Relaxed crystal structures

Sc3Ge2S (Immm), relaxed in r2SCAN:
{"group": "Immm", "cell": {"a": 3.659, "b": 5.446, "c": 11.955}, "sites": [["Sc", "2a", 0, 0, 0], ["Sc", "4i", 0, 0, 0.3397], ["Ge", "4j", 0.5, 0, 0.1677], ["S", "2d", 0.5, 0, 0.5]]}

Ce2CoSi2 (C2/m), relaxed in r2SCAN:
{"group": "C2/m", "cell": {"a": 10.714, "b": 4.088, "c": 10.64, "beta": 120.13}, "sites": [["Ce", "4i", 0.0761, 0, 0.3617], ["Ce", "4i", 0.2106, 0, 0.0824], ["Co", "4i", 0.2299, 0, 0.7084], ["Si", "4i", 0.3758, 0, 0.402], ["Si", "4i", 0.4746, 0, 0.8772]]}

Ce2CoSi2 (C2/m), relaxed in r2SCAN:
{"group": "C2/m", "cell": {"a": 10.624, "b": 4.238, "c": 10.351, "beta": 120.3}, "sites": [["Ce", "4i", -0.0005, 0, 0.3263], ["Ce", "4i", 0.1933, 0, 0.1009], ["Co", "4i", 0.2738, 0, 0.6192], ["Si", "4i", 0.346, 0, 0.435], ["Si", "4i", 0.5089, 0, 0.1279]]}

Zr5Cd3 (P4/mmm), relaxed in r2SCAN:
{"group": "P4/mmm", "cell": {"a": 3.128, "c": 18.074}, "sites": [["Zr", "1a", 0, 0, 0], ["Zr", "2g", 0, 0, 0.248], ["Zr", "2h", 0.5, 0.5, 0.3728], ["Cd", "1b", 0, 0, 0.5], ["Cd", "2h", 0.5, 0.5, 0.1214]]}
